Relaxed surfaces of La4Cu2O (C2/m)

Miller indices refer to the conventional cell with roughly a = 12.9 Å, b = 3.8 Å, c = 8.9 Å, beta = 127.7°. A slab's termination, or an adsorbate's site, needn't be the most stable one. Unless it was free, the lattice is the bulk crystal's, which may come from another functional.

A (20-1) slab (4 Cu, 8 La and 2 O atoms, net moment 1.9 μB), relaxed in r2SCAN+rVV10 with the first 6 atoms held:
14
Lattice="3.8757 0 0 1.9379 6.9922 0 0 0 26.892" pbc="T T F"
Cu 3.876 5.514 11.382
La 3.876 0.674 12.564
La 1.938 3.776 12.832
O 1.938 1.493 14.059
La 3.876 6.202 15.287
La 3.876 2.312 15.555
O 1.938 6.836 8.4
La 1.938 0.91 8.982
La 1.938 4.724 9.281
Cu 3.876 2.928 10.622
Cu 1.938 4.402 16.781
Cu 1.938 6.947 17.614
La 1.938 1.954 18.758
La 3.876 5.155 18.929

A (001) slab (8 Cu, 16 La and 4 O atoms, net moment 3.2 μB), relaxed in r2SCAN+rVV10:
28
Lattice="3.8757 0 0 0 12.8312 0 0 0 29.2406" pbc="T T F"
La 1.938 10.852 8.123
O 0 12.014 8.095
La 0 4.398 8.47
La 0 0.595 10.036
Cu 1.938 3.049 10.126
Cu 0 9.364 10.2
La 1.938 7.064 10.326
La 1.938 10.566 12.091
La 0 4.126 12.183
Cu 1.938 1.609 12.258
Cu 0 7.999 12.37
La 0 0.053 14.089
La 1.938 6.416 14.211
O 1.938 11.224 14.568
O 0 4.769 14.673
La 0 9.576 15.03
La 1.938 3.108 15.152
Cu 1.938 7.993 16.871
Cu 0 1.552 16.982
La 0 5.427 17.149
La 1.938 11.867 17.057
La 0 8.928 18.914
Cu 1.938 6.629 19.041
Cu 0 0.113 19.115
La 1.938 2.566 19.205
La 1.938 11.595 20.771
O 1.938 3.979 21.145
La 0 5.141 21.118
